Relaxed surfaces of Ti2ON2 (C2/m)

Miller indices refer to the conventional cell with roughly a = 9.6 Å, b = 3.9 Å, c = 6.0 Å, beta = 109.6°. A slab's termination, or an adsorbate's site, needn't be the most stable one. Unless it was free, the lattice is the bulk crystal's, which may come from another functional.

A (201) slab (16 N, 8 O and 16 Ti atoms), relaxed in r2SCAN:
40
Lattice="4.0046 0 0 -2.0023 9.2073 0 0 0 25.891" pbc="T T F"
O 2.002 8.842 7.342
N 2.002 1.765 7.835
Ti 0 1.36 8.03
N 0 3.641 8.259
Ti 2.002 3.474 8.465
N 2.002 5.72 8.622
Ti 0 5.566 8.804
Ti 2.002 7.819 8.83
N 0 7.587 9.139
O 0 0.551 9.674
O 2.002 3.385 10.38
N 0 5.427 10.725
Ti 2.002 5.258 11.081
Ti 0 7.426 11.057
N 2.002 7.362 11.096
Ti 0 0.354 11.624
N 2.002 0.219 11.78
Ti 2.002 2.518 12.063
N 0 2.192 12.166
O 2.002 4.363 12.692
O 0 7.049 13.199
N 0 0.012 13.725
Ti 0 8.893 13.828
N 2.002 1.985 14.111
Ti 0 1.85 14.267
N 0 4.049 14.795
Ti 2.002 3.985 14.834
Ti 0 6.154 14.81
N 2.002 5.985 15.166
O 0 8.026 15.511
O 0 1.653 16.217
N 2.002 3.824 16.752
Ti 0 3.593 17.061
Ti 2.002 5.846 17.087
N 0 5.691 17.269
Ti 0 7.938 17.426
N 2.002 7.77 17.632
Ti 0 0.844 17.861
N 2.002 0.439 18.056
O 0 2.569 18.549

A (100) slab (12 N, 6 O and 12 Ti atoms), relaxed in r2SCAN:
30
Lattice="4.0046 0 0 0 6.1575 0 0 0 26.5393" pbc="T T F"
N 2.002 1.139 7.382
Ti 0 1.049 7.519
O 2.002 4.334 7.62
Ti 2.002 2.751 8.635
N 0 2.472 8.672
Ti 2.002 5.548 8.922
N 0 6.011 8.964
O 2.002 4.187 10.16
N 2.002 1.456 10.319
Ti 0 1.251 10.42
Ti 2.002 2.999 11.747
N 0 2.853 11.852
O 0 0.122 12
N 2.002 4.416 13.085
Ti 0 4.696 13.083
Ti 0 1.462 13.456
N 2.002 1.742 13.455
O 0 6.036 14.54
N 0 3.304 14.687
Ti 2.002 3.158 14.792
Ti 0 4.907 16.12
N 2.002 4.702 16.221
O 2.002 1.97 16.379
N 0 0.146 17.576
Ti 2.002 0.609 17.617
Ti 2.002 3.406 17.904
N 0 3.686 17.868
O 2.002 1.823 18.919
Ti 0 5.109 19.02
N 2.002 5.018 19.158
